Relaxed structures: R-3m CuRhO2(10-11) on I-42d AgAlTe2(103)

4 cells of CuRhO2(10-11) on 1 of AgAlTe2(103), with [1-210] along [010]; the film is strained by +3.2% and −2.4% in the plane and +0.3% along its normal. The learned potential PET-MAD placed the film on the substrate, for up to three pairs of terminations. DFT then relaxed up to 6 Å on each side of the interface, with the rest of the substrate held and the rest of the film rigid, and the same atoms of each slab alone.

The interface (12 Ag, 12 Al, 36 Cu, 72 O, 36 Rh and 24 Te atoms), relaxed in r2SCAN+rVV10:
192
Lattice="6.3378 0 0 -3.1689 11.2497 0 0 0 57.6" pbc="T T F"
Te 1.027 9.081 6.98
Te 1.5 4.655 7.522
Ag 2.883 10.661 7.959
Ag 2.533 7.132 8.267
Te 1.832 0.604 9.043
Al 2.686 3.055 8.992
Al 0.073 9.588 9.294
Te -1.551 7.552 9.845
Ag 0.35 5.369 9.945
Te 4.675 3.336 10.624
Ag -0.087 1.049 11.056
Te 1.576 10.008 11.425
Al 3.219 8.01 11.888
Te 1.713 5.897 12.324
Al 3.169 3.754 12.748
Te 1.584 1.72 13.24
Ag 0 10.718 13.595
Te -1.713 8.575 14.018
Ag 0 6.432 14.442
Te 4.753 4.181 14.797
Al 0 2.146 15.289
Te 4.882 0.003 15.713
Al 3.169 9.11 16.136
Te 1.584 7.076 16.628
Ag 3.169 4.824 16.983
Te 1.456 2.681 17.407
Ag 3.169 0.538 17.831
Te -1.584 9.536 18.185
Al 0 7.502 18.678
Te -1.456 5.359 19.101
Al 0 3.216 19.525
Te 4.753 1.182 20.017
Ag 3.169 10.18 20.372
Te 1.456 8.037 20.796
Ag 3.169 5.894 21.219
Te 1.538 3.667 21.628
Al 3.183 1.676 22.053
Te -1.353 10.704 22.343
Al 0.005 8.536 22.928
Te -1.556 6.507 23.478
Ag 0.049 4.279 23.948
Ag 2.954 11.21 24.101
Te 4.57 2.173 24.191
Te 1.617 8.963 24.957
Al 3.133 6.875 25.491
Te 1.883 4.655 26.055
Te -1.402 10.884 26.267
Al 3.435 2.511 26.591
Cu 0.02 9.004 27.098
O 3.491 7.154 27.217
O 4.855 1.867 27.411
O 0.267 7.167 27.365
Cu 3.786 9.041 27.382
O 2.06 2.026 27.649
Rh 0.38 0.855 28.192
Rh 1.851 6.231 28.174
Rh -1.24 6.272 28.235
Rh 3.424 0.676 28.293
O 1.996 11.081 29.15
O 3.458 5.415 29.23
O 0.308 5.457 29.252
O -1.357 11.134 29.294
Cu 2.022 9.301 29.45
Cu -1.358 9.312 29.554
Cu 3.541 3.677 29.716
Cu 0.239 3.722 29.755
O -1.304 7.497 29.839
O 1.91 7.527 29.826
O 0.266 1.944 29.998
O 3.541 1.884 29.968
Rh 3.469 6.661 30.841
Rh 5.083 0.994 30.889
Rh 1.89 1.071 30.91
Rh 0.311 6.698 30.855
O 1.883 5.847 31.85
O 0.344 0.184 31.892
O 3.459 0.179 31.884
O -1.267 5.831 31.856
Cu 5.078 4.03 32.126
Cu 1.882 4.059 32.166
Cu 0.262 9.665 32.233
Cu 3.536 9.658 32.208
O 5.062 2.243 32.494
O 1.903 2.284 32.538
O 0.309 7.888 32.514
O 3.485 7.878 32.499
Rh 0.313 1.42 33.506
Rh 3.482 1.42 33.506
Rh -1.271 7.045 33.506
Rh 1.898 7.045 33.506
O 1.898 0.589 34.515
O 5.067 0.589 34.515
O 0.314 6.214 34.515
O 3.482 6.214 34.515
Cu 0.316 4.433 34.825
Cu 3.485 4.433 34.825
Cu -1.269 10.058 34.825
Cu 1.9 10.058 34.825
O 0.313 2.652 35.134
O 3.482 2.652 35.134
O -1.271 8.277 35.134
O 1.897 8.277 35.134
Rh 1.897 1.82 36.142
Rh 5.066 1.82 36.142
Rh 0.313 7.445 36.142
Rh 3.482 7.445 36.142
O 0.314 0.989 37.151
O 3.482 0.989 37.151
O -1.271 6.614 37.151
O 1.898 6.614 37.151
Cu -1.269 4.833 37.461
Cu 1.9 4.833 37.461
Cu -2.853 10.458 37.461
Cu 0.316 10.458 37.461
O 1.897 3.052 37.77
O 5.066 3.052 37.77
O 0.313 8.677 37.77
O 3.482 8.677 37.77
Rh 0.313 2.22 38.778
Rh 3.482 2.22 38.778
Rh -1.271 7.845 38.778
Rh 1.898 7.845 38.778
O 1.898 1.389 39.787
O 5.067 1.389 39.787
O 0.314 7.014 39.787
O 3.482 7.014 39.787
Cu 0.316 5.233 40.097
Cu 3.485 5.233 40.097
Cu -1.269 10.858 40.097
Cu 1.9 10.858 40.097
O 0.313 3.452 40.406
O 3.482 3.452 40.406
O -1.271 9.077 40.406
O 1.897 9.077 40.406
Rh 1.897 2.62 41.414
Rh 5.066 2.62 41.414
Rh 0.313 8.245 41.414
Rh 3.482 8.245 41.414
O 0.314 1.789 42.424
O 3.482 1.789 42.424
O -1.271 7.414 42.424
O 1.898 7.414 42.424
Cu 0.316 0.008 42.734
Cu 3.485 0.008 42.734
Cu -1.269 5.633 42.734
Cu 1.9 5.633 42.734
O 1.898 3.852 43.043
O 5.066 3.852 43.043
O 0.313 9.477 43.043
O 3.482 9.477 43.043
Rh 0.313 3.02 44.051
Rh 3.482 3.02 44.051
Rh -1.271 8.645 44.051
Rh 1.897 8.645 44.051
O 1.898 2.189 45.06
O 5.067 2.189 45.06
O 0.314 7.814 45.06
O 3.482 7.814 45.06
Cu 1.902 0.416 45.421
Cu 5.071 0.416 45.421
Cu 0.317 6.029 45.375
Cu 3.486 6.029 45.375
O 0.315 4.251 45.682
O 3.484 4.251 45.682
O -1.27 9.869 45.682
O 1.899 9.869 45.682
Rh 1.9 3.391 46.7
Rh 5.069 3.391 46.7
Rh 0.315 9.052 46.688
Rh 3.484 9.052 46.688
O 0.316 2.523 47.589
O 3.485 2.523 47.589
O -1.268 8.232 47.69
O 1.901 8.232 47.69
Cu 0.316 0.76 47.798
Cu 3.485 0.76 47.798
Cu -1.264 6.415 47.97
Cu 1.905 6.415 47.97
O -1.267 4.62 48.252
O 1.902 4.62 48.252
O -2.854 10.275 48.318
O 0.315 10.275 48.318
Rh -1.269 9.374 49.329
Rh 1.9 9.374 49.329
Rh 0.317 4.422 49.596
Rh 3.486 4.422 49.596
Cu 0.321 6.77 50
Cu 3.49 6.77 50
O 0.316 8.568 50.253
O 3.484 8.568 50.253
O 1.902 4.09 50.604
O 5.07 4.09 50.604

The strained slab of R-3m CuRhO2(10-11) alone (36 Cu, 72 O and 36 Rh atoms), relaxed in r2SCAN+rVV10:
144
Lattice="6.3378 0 0 -3.1689 11.2497 0 0 0 38.4" pbc="T T F"
O 1.909 0.494 7.427
O 5.078 0.494 7.427
O 0.325 7.223 7.79
O 3.494 7.223 7.791
Cu 0.325 9.031 8.024
Cu 3.494 9.031 8.024
Rh 0.324 0.151 8.406
Rh 3.493 0.151 8.406
Rh -1.259 6.369 8.672
Rh 1.909 6.369 8.672
O 0.325 5.444 9.665
O 3.494 5.445 9.665
O -1.26 11.087 9.734
O 1.909 11.087 9.734
Cu -1.26 9.293 10.027
Cu 1.909 9.293 10.027
Cu 0.325 3.699 10.154
Cu 3.494 3.7 10.154
O -1.259 7.484 10.326
O 1.91 7.484 10.326
O 0.325 1.927 10.362
O 3.494 1.928 10.361
Rh 1.91 1.078 11.285
Rh 5.078 1.078 11.285
Rh 0.325 6.656 11.302
Rh 3.494 6.656 11.302
O 0.325 0.213 12.292
O 3.494 0.213 12.292
O -1.259 5.836 12.303
O 1.91 5.836 12.303
Cu 1.91 4.05 12.589
Cu 5.079 4.05 12.589
Cu 0.325 9.684 12.612
Cu 3.494 9.685 12.612
O 1.91 2.276 12.938
O 5.079 2.276 12.938
O 0.326 7.901 12.931
O 3.495 7.901 12.932
Rh 0.326 1.437 13.928
Rh 3.495 1.437 13.928
Rh -1.259 7.062 13.928
Rh 1.91 7.062 13.928
O 1.911 0.607 14.937
O 5.08 0.607 14.937
O 0.326 6.231 14.937
O 3.495 6.231 14.937
Cu 0.328 4.45 15.247
Cu 3.497 4.45 15.247
Cu -1.256 10.075 15.247
Cu 1.913 10.075 15.247
O 0.326 2.669 15.556
O 3.495 2.669 15.556
O -1.259 8.294 15.556
O 1.91 8.294 15.556
Rh 1.91 1.837 16.564
Rh 5.079 1.837 16.564
Rh 0.326 7.462 16.564
Rh 3.495 7.462 16.564
O 0.326 1.006 17.573
O 3.495 1.006 17.573
O -1.258 6.631 17.573
O 1.911 6.631 17.573
Cu -1.256 4.85 17.883
Cu 1.913 4.85 17.883
Cu -2.841 10.475 17.883
Cu 0.328 10.475 17.883
O 1.91 3.069 18.192
O 5.079 3.069 18.192
O 0.326 8.694 18.192
O 3.495 8.694 18.192
Rh 0.326 2.237 19.2
Rh 3.495 2.237 19.2
Rh -1.259 7.862 19.2
Rh 1.91 7.862 19.2
O 1.911 1.406 20.209
O 5.08 1.406 20.209
O 0.326 7.031 20.209
O 3.495 7.031 20.209
Cu 0.328 5.25 20.52
Cu 3.497 5.25 20.52
Cu -1.256 10.875 20.52
Cu 1.913 10.875 20.52
O 0.326 3.469 20.828
O 3.495 3.469 20.828
O -1.259 9.094 20.828
O 1.91 9.094 20.828
Rh 1.91 2.637 21.837
Rh 5.079 2.637 21.837
Rh 0.326 8.262 21.837
Rh 3.495 8.262 21.837
O 0.326 1.806 22.846
O 3.495 1.806 22.846
O -1.258 7.431 22.846
O 1.911 7.431 22.846
Cu 0.328 0.025 23.156
Cu 3.497 0.025 23.156
Cu -1.256 5.65 23.156
Cu 1.913 5.65 23.156
O 1.91 3.869 23.465
O 5.079 3.869 23.465
O 0.326 9.494 23.465
O 3.495 9.494 23.465
Rh 0.326 3.037 24.473
Rh 3.495 3.037 24.473
Rh -1.259 8.662 24.473
Rh 1.91 8.662 24.473
O 1.911 2.206 25.482
O 5.08 2.206 25.482
O 0.326 7.831 25.482
O 3.495 7.831 25.482
Cu 1.915 0.433 25.843
Cu 5.084 0.433 25.843
Cu 0.329 6.046 25.797
Cu 3.498 6.046 25.797
O 0.328 4.268 26.104
O 3.497 4.268 26.104
O -1.257 9.886 26.104
O 1.912 9.886 26.104
Rh 1.912 3.408 27.122
Rh 5.081 3.408 27.122
Rh 0.327 9.069 27.11
Rh 3.496 9.069 27.11
O 0.329 2.541 28.011
O 3.498 2.541 28.011
O -1.255 8.249 28.112
O 1.914 8.249 28.112
Cu 0.329 0.778 28.221
Cu 3.498 0.778 28.221
Cu -1.252 6.432 28.392
Cu 1.917 6.432 28.392
O -1.254 4.638 28.674
O 1.915 4.638 28.674
O -2.841 10.292 28.74
O 0.328 10.292 28.74
Rh -1.256 9.391 29.751
Rh 1.913 9.391 29.751
Rh 0.33 4.439 30.018
Rh 3.498 4.439 30.018
Cu 0.334 6.787 30.422
Cu 3.503 6.787 30.422
O 0.328 8.585 30.675
O 3.497 8.585 30.675
O 1.914 4.107 31.026
O 5.083 4.107 31.026

The interface (12 Ag, 12 Al, 36 Cu, 72 O, 36 Rh and 24 Te atoms), relaxed in r2SCAN+rVV10:
192
Lattice="6.3378 0 0 -3.1689 11.2497 0 0 0 57.6" pbc="T T F"
Te -1.694 10.504 6.752
Te -1.459 6.382 7.78
Al -0.583 8.826 8.142
Te 4.734 2.262 8.911
Ag 0.257 0.035 9.066
Al -0.395 4.503 9.165
Te 1.458 9.203 9.717
Ag 3.272 7.072 9.988
Te 1.724 4.788 10.568
Al 3.191 2.597 10.989
Te 1.681 0.517 11.419
Al 0.025 9.657 11.854
Te -1.588 7.63 12.319
Ag 0 5.362 12.695
Te 4.625 3.219 13.119
Ag 0 1.076 13.543
Te 1.584 10.074 13.897
Al 3.169 8.04 14.39
Te 1.713 5.897 14.813
Al 3.169 3.754 15.237
Te 1.584 1.72 15.729
Ag 0 10.718 16.084
Te -1.713 8.575 16.508
Ag 0 6.432 16.931
Te 4.753 4.181 17.286
Al 0 2.146 17.778
Te 4.882 0.003 18.202
Al 3.169 9.11 18.626
Te 1.584 7.076 19.118
Ag 3.169 4.824 19.473
Te 1.456 2.681 19.896
Ag 3.169 0.538 20.32
Te -1.584 9.536 20.675
Al 0 7.502 21.167
Te -1.456 5.359 21.591
Al 0.056 3.252 22.021
Te 4.792 1.236 22.375
Ag 2.841 9.946 22.671
Ag 3.015 5.885 23.533
Te 1.172 7.981 23.503
Te 1.471 3.693 24.19
Al 3.185 1.681 24.37
Te -1.565 10.897 24.492
Ag 5.133 3.937 25.286
Te 4.421 6.741 25.838
Al -0.358 9.082 25.897
Te 4.605 1.234 26.535
O 1.079 8.967 26.937
Ag 1.051 0.422 27.199
O -1.72 9.309 27.217
O 2.758 4.008 27.433
O -0.334 4.057 27.521
Cu -0.338 5.927 27.632
Cu 2.816 5.874 27.552
Rh 2.899 8.392 28.049
Rh 1.218 3.059 28.266
Rh 4.38 3.067 28.273
Rh -0.324 8.323 28.265
O -0.397 2.186 29.299
O 2.82 2.162 29.267
O 1.367 7.729 29.279
O -1.989 7.796 29.322
Cu 2.788 0.362 29.493
Cu 5.991 0.395 29.591
Cu 1.321 5.972 29.632
Cu 4.315 6.049 29.762
O -0.326 9.824 29.775
O 2.815 9.85 29.766
O 1.226 4.197 29.921
O 4.37 4.276 29.985
Rh 1.26 9.039 30.821
Rh -1.941 9.073 30.834
Rh -0.374 3.406 30.906
Rh 2.806 3.381 30.902
O 1.209 2.561 31.895
O 4.394 2.571 31.892
O -0.352 8.227 31.851
O 2.831 8.23 31.854
Cu 1.209 0.793 32.213
Cu 4.404 0.789 32.178
Cu -0.375 6.448 32.185
Cu 2.838 6.439 32.16
O -0.36 4.666 32.513
O 2.807 4.654 32.5
O -1.939 10.272 32.5
O 1.222 10.262 32.473
Rh 1.224 3.816 33.497
Rh 4.393 3.816 33.497
Rh -0.36 9.441 33.497
Rh 2.808 9.441 33.497
O -0.36 2.986 34.506
O 2.809 2.986 34.506
O -1.944 8.611 34.506
O 1.225 8.611 34.506
Cu 2.811 1.205 34.816
Cu 5.98 1.205 34.816
Cu 1.227 6.83 34.816
Cu 4.396 6.83 34.816
O 1.224 5.048 35.125
O 4.393 5.048 35.125
O -0.36 10.673 35.125
O 2.808 10.673 35.125
Rh -0.36 4.216 36.133
Rh 2.808 4.216 36.133
Rh -1.945 9.841 36.133
Rh 1.224 9.841 36.133
O 1.225 3.386 37.142
O 4.394 3.386 37.142
O -0.36 9.011 37.142
O 2.809 9.011 37.142
Cu 1.227 1.605 37.452
Cu 4.396 1.605 37.452
Cu -0.358 7.229 37.452
Cu 2.811 7.229 37.452
O -0.36 5.449 37.761
O 2.809 5.449 37.761
O -1.945 11.073 37.761
O 1.224 11.073 37.761
Rh 1.224 4.616 38.769
Rh 4.393 4.616 38.769
Rh -0.36 10.241 38.769
Rh 2.808 10.241 38.769
O -0.36 3.786 39.779
O 2.809 3.786 39.779
O -1.944 9.411 39.779
O 1.225 9.411 39.779
Cu -0.358 2.005 40.089
Cu 2.811 2.005 40.089
Cu -1.942 7.629 40.089
Cu 1.227 7.629 40.089
O 2.808 0.224 40.398
O 5.977 0.224 40.398
O 1.224 5.848 40.398
O 4.393 5.848 40.398
Rh -0.36 5.016 41.406
Rh 2.808 5.016 41.406
Rh -1.945 10.641 41.406
Rh 1.224 10.641 41.406
O 1.225 4.186 42.415
O 4.394 4.186 42.415
O -0.36 9.81 42.415
O 2.809 9.81 42.415
Cu 1.227 2.405 42.725
Cu 4.396 2.405 42.725
Cu -0.358 8.029 42.725
Cu 2.811 8.029 42.725
O 1.224 0.624 43.034
O 4.393 0.624 43.034
O -0.36 6.248 43.034
O 2.808 6.248 43.034
Rh 1.224 5.416 44.042
Rh 4.393 5.416 44.042
Rh -0.36 11.041 44.042
Rh 2.808 11.041 44.042
O -0.36 4.585 45.051
O 2.809 4.585 45.051
O -1.944 10.21 45.051
O 1.225 10.21 45.051
Cu -0.357 2.8 45.366
Cu 2.812 2.8 45.366
Cu -1.94 8.437 45.412
Cu 1.229 8.437 45.412
O 2.81 1.022 45.673
O 5.979 1.022 45.673
O 1.226 6.641 45.673
O 4.395 6.641 45.673
Rh 1.226 0.162 46.691
Rh 4.395 0.162 46.691
Rh -0.359 5.823 46.679
Rh 2.81 5.823 46.679
O -0.357 10.545 47.58
O 2.812 10.545 47.58
O 1.227 5.004 47.681
O 4.396 5.004 47.681
Cu -0.358 8.782 47.79
Cu 2.811 8.782 47.79
Cu 1.231 3.186 47.961
Cu 4.4 3.186 47.961
O 1.229 1.392 48.243
O 4.397 1.392 48.243
O -0.358 7.047 48.309
O 2.81 7.047 48.309
Rh 1.227 6.146 49.32
Rh 4.395 6.146 49.32
Rh 2.812 1.194 49.587
Rh 5.981 1.194 49.587
Cu -0.352 3.541 49.992
Cu 2.817 3.541 49.992
O -0.358 5.339 50.244
O 2.811 5.339 50.244
O 1.228 0.862 50.595
O 4.397 0.862 50.595
